Computed properties of TaV2Mo2Si10 (I4/mmm)

This crystal was derived from TaV2W2Si10 (I4/mmm; itself a constructed crystal) by replacing W by Mo.

How was it computed?
r2SCAN: meta-GGA DFT (VASP), gave the structure
PBEsol: plane-wave DFT (VASP), relaxed for itself
MACE-MPA-0: machine-learned potential, relaxed for itself

Computing times, on virtual CPUs of a shared Intel Xeon server
Method | k-points | One run
r2SCAN (VASP) | 9×9×9 | 3.5 min on 8 CPUs
PBEsol (VASP) | 9×9×9 | 2.5 min on 8 CPUs
MACE-MPA-0 | n/a | under 1 s on 1 CPU
One run is the wall time to compute the 15-atom cell from scratch, at fixed geometry with those k-points, plus any analysis of its bands, orbitals and charges, which differs between methods.

The density of states is a broadened average over interpolated bands, and can be 20% or more from the value at the Fermi level itself.

What does the calculation predict?
Property | r2SCAN | PBEsol | MACE-MPA-0
Formation energy (eV/atom) | −0.407 | −0.550 | −0.469
Volume per atom (Å³) | 13.29 | 13.21 | 13.44
Bulk modulus (GPa) | n/a | n/a | 224
Density of states within 0.4 eV of E_F (states/eV per atom) | 0.27 | 0.29 | n/a

It has no band gap in r2SCAN, and the states at the Fermi level are mainly V d and Mo d.

What is known of its stability?
At 0 K, MACE-MPA-0 finds no imaginary vibration in a supercell of 60 atoms.

Where are the atoms?
Tetragonal, I4/mmm (No. 139), with a = 3.183 Å, c = 39.355 Å
Si 4e (0, 0, 0.0695), 4e (0, 0, 0.1329), 4e (0, 0, 0.2670), 4e (0, 0, 0.3336), 4e (0, 0, 0.4633)
V 4e (0, 0, 0.3986)
Ta 2a (0, 0, 0)
Mo 4e (0, 0, 0.2002)